Relaxed crystal structures

YAl7N8 (Cm), relaxed in r2SCAN:
{"group": "Cm", "cell": {"a": 10.182, "b": 6.377, "c": 7.505, "beta": 132.21}, "sites": [["Y", "2a", 0, 0, 0], ["Al", "2a", 0.0957, 0, 0.6747], ["Al", "2a", 0.5066, 0, 0.017], ["Al", "2a", 0.5782, 0, 0.6701], ["Al", "4b", 0.2526, 0.2555, 0.5069], ["Al", "4b", 0.3453, 0.2474, 0.1841], ["N", "2a", 0.219, 0, 0.0078], ["N", "2a", 0.285, 0, 0.6752], ["N", "2a", 0.7011, 0, 0.0124], ["N", "2a", 0.7467, 0, 0.6391], ["N", "4b", 0.0348, 0.2706, 0.1953], ["N", "4b", 0.4445, 0.2547, 0.5126]]}

KPN2 (I-42d), relaxed in r2SCAN:
{"group": "I-42d", "cell": {"a": 5.229, "c": 7.239}, "sites": [["K", "4a", 0, 0, 0], ["P", "4b", 0, 0, 0.5], ["N", "8d", 0.43, 0.25, 0.125]]}
